Relaxed structures: Sc4Al3GaO12

In Sc4Al3GaO12, every Al atom was replaced by B, In or La. Each began in the structure of Sc4Al3GaO12, and the atoms and the lattice relaxed within its symmetry.

Sc4Al3GaO12 (P-1), relaxed in r2SCAN (our DFT code):
{"group": "P-1", "cell": {"a": 4.949, "b": 5.254, "c": 7.28, "alpha": 89.84, "beta": 89.97, "gamma": 89.97}, "sites": [["Al", "1a", 0, 0, 0], ["Al", "1e", 0.5, 0.5, 0], ["Al", "1h", 0.5, 0.5, 0.5], ["Ga", "1b", 0, 0, 0.5], ["O", "2i", 0.1266, 0.0489, 0.7564], ["O", "2i", 0.1927, 0.3049, 0.0631], ["O", "2i", 0.1939, 0.3129, 0.435], ["O", "2i", 0.308, 0.8045, 0.0617], ["O", "2i", 0.3179, 0.803, 0.4333], ["O", "2i", 0.3752, 0.5477, 0.7508], ["Sc", "2i", 0.0226, 0.5693, 0.2477], ["Sc", "2i", 0.4771, 0.0707, 0.247]]}

Sc4Al3GaO12 (P-1), relaxed in TM (VASP):
{"group": "P-1", "cell": {"a": 4.969, "b": 5.289, "c": 7.27, "alpha": 89.86, "beta": 89.92, "gamma": 89.95}, "sites": [["Al", "1a", 0, 0, 0], ["Al", "1e", 0.5, 0.5, 0], ["Al", "1h", 0.5, 0.5, 0.5], ["Ga", "1b", 0, 0, 0.5], ["O", "2i", 0.1248, 0.0469, 0.7571], ["O", "2i", 0.1912, 0.3054, 0.0613], ["O", "2i", 0.1926, 0.3147, 0.437], ["O", "2i", 0.3092, 0.8048, 0.0597], ["O", "2i", 0.3207, 0.803, 0.4348], ["O", "2i", 0.3785, 0.5454, 0.7509], ["Sc", "2i", 0.0208, 0.5707, 0.2478], ["Sc", "2i", 0.4772, 0.0721, 0.2467]]}

Sc4GaB3O12 (P-1), unstable to distortion according to a learned potential, relaxed in PBEsol (our DFT code):
{"group": "P-1", "cell": {"a": 5.101, "b": 5.796, "c": 7.981, "alpha": 97.57, "beta": 99.14, "gamma": 99.5}, "sites": [["B", "1a", 0, 0, 0], ["B", "1e", 0.5, 0.5, 0], ["B", "1h", 0.5, 0.5, 0.5], ["Ga", "1b", 0, 0, 0.5], ["O", "2i", 0.1941, 0.938, 0.0928], ["O", "2i", 0.2189, 0.1457, 0.7141], ["O", "2i", 0.2498, 0.653, 0.7545], ["O", "2i", 0.265, 0.4548, 0.0406], ["O", "2i", 0.2721, 0.839, 0.4329], ["O", "2i", 0.2999, 0.3583, 0.3995], ["Sc", "2i", 0.018, 0.5988, 0.226], ["Sc", "2i", 0.4757, 0.9202, 0.6982]]}

Sc4GaB3O12 (P-1), unstable to distortion according to a learned potential, relaxed in TM (VASP):
{"group": "P-1", "cell": {"a": 5.133, "b": 5.768, "c": 8.062, "alpha": 97.13, "beta": 99.53, "gamma": 98.1}, "sites": [["B", "1a", 0, 0, 0], ["B", "1e", 0.5, 0.5, 0], ["B", "1h", 0.5, 0.5, 0.5], ["Ga", "1b", 0, 0, 0.5], ["O", "2i", 0.1846, 0.9345, 0.0998], ["O", "2i", 0.2285, 0.1697, 0.7049], ["O", "2i", 0.2302, 0.6801, 0.762], ["O", "2i", 0.2677, 0.45, 0.0382], ["O", "2i", 0.2742, 0.8396, 0.4354], ["O", "2i", 0.31, 0.3697, 0.3898], ["Sc", "2i", 0.0245, 0.589, 0.2287], ["Sc", "2i", 0.4769, 0.9261, 0.6998]]}

Sc4In3GaO12 (P-1), unstable to distortion according to a learned potential, relaxed in PBEsol (our DFT code):
{"group": "P-1", "cell": {"a": 5.16, "b": 5.463, "c": 8.09, "alpha": 88.93, "beta": 89.42, "gamma": 89.79}, "sites": [["Ga", "1b", 0, 0, 0.5], ["In", "1a", 0, 0, 0], ["In", "1e", 0.5, 0.5, 0], ["In", "1h", 0.5, 0.5, 0.5], ["O", "2i", 0.1649, 0.912, 0.7396], ["O", "2i", 0.1679, 0.6978, 0.4274], ["O", "2i", 0.1834, 0.6878, 0.1009], ["O", "2i", 0.3003, 0.1787, 0.4272], ["O", "2i", 0.3132, 0.1886, 0.1007], ["O", "2i", 0.3392, 0.4102, 0.7489], ["Sc", "2i", 0.0226, 0.4365, 0.2655], ["Sc", "2i", 0.4711, 0.9412, 0.2627]]}

Sc4In3GaO12 (P-1), unstable to distortion according to a learned potential, relaxed in TM (VASP):
{"group": "P-1", "cell": {"a": 5.208, "b": 5.535, "c": 8.033, "alpha": 88.87, "beta": 89.58, "gamma": 89.75}, "sites": [["Ga", "1b", 0, 0, 0.5], ["In", "1a", 0, 0, 0], ["In", "1e", 0.5, 0.5, 0], ["In", "1h", 0.5, 0.5, 0.5], ["O", "2i", 0.1612, 0.9154, 0.7404], ["O", "2i", 0.1645, 0.6948, 0.4321], ["O", "2i", 0.1829, 0.6872, 0.1006], ["O", "2i", 0.3047, 0.175, 0.4324], ["O", "2i", 0.3148, 0.188, 0.1006], ["O", "2i", 0.3397, 0.4128, 0.7496], ["Sc", "2i", 0.0225, 0.4329, 0.2665], ["Sc", "2i", 0.4733, 0.9382, 0.2641]]}

Sc4La3GaO12 (P-1), unstable to distortion according to a learned potential, relaxed in PBEsol (our DFT code):
{"group": "P-1", "cell": {"a": 5.63, "b": 5.726, "c": 8.464, "alpha": 96.76, "beta": 91.96, "gamma": 93.68}, "sites": [["Ga", "1b", 0, 0, 0.5], ["La", "1a", 0, 0, 0], ["La", "1e", 0.5, 0.5, 0], ["La", "1h", 0.5, 0.5, 0.5], ["O", "2i", 0.1244, 0.3054, 0.4506], ["O", "2i", 0.1499, 0.3721, 0.1202], ["O", "2i", 0.1574, 0.1406, 0.7363], ["O", "2i", 0.3041, 0.8434, 0.4424], ["O", "2i", 0.3364, 0.6461, 0.7471], ["O", "2i", 0.3571, 0.8634, 0.1066], ["Sc", "2i", 0.0108, 0.4672, 0.7044], ["Sc", "2i", 0.4652, 0.9868, 0.7099]]}

Sc4La3GaO12 (P-1), unstable to distortion according to a learned potential, relaxed in TM (VASP):
{"group": "P-1", "cell": {"a": 5.666, "b": 5.78, "c": 8.503, "alpha": 97.08, "beta": 91.98, "gamma": 93.79}, "sites": [["Ga", "1b", 0, 0, 0.5], ["La", "1a", 0, 0, 0], ["La", "1e", 0.5, 0.5, 0], ["La", "1h", 0.5, 0.5, 0.5], ["O", "2i", 0.1257, 0.303, 0.45], ["O", "2i", 0.1523, 0.3719, 0.1205], ["O", "2i", 0.1588, 0.1404, 0.7365], ["O", "2i", 0.3023, 0.8406, 0.4422], ["O", "2i", 0.3354, 0.646, 0.7473], ["O", "2i", 0.3544, 0.8625, 0.1055], ["Sc", "2i", 0.0086, 0.4645, 0.7037], ["Sc", "2i", 0.4673, 0.9853, 0.71]]}
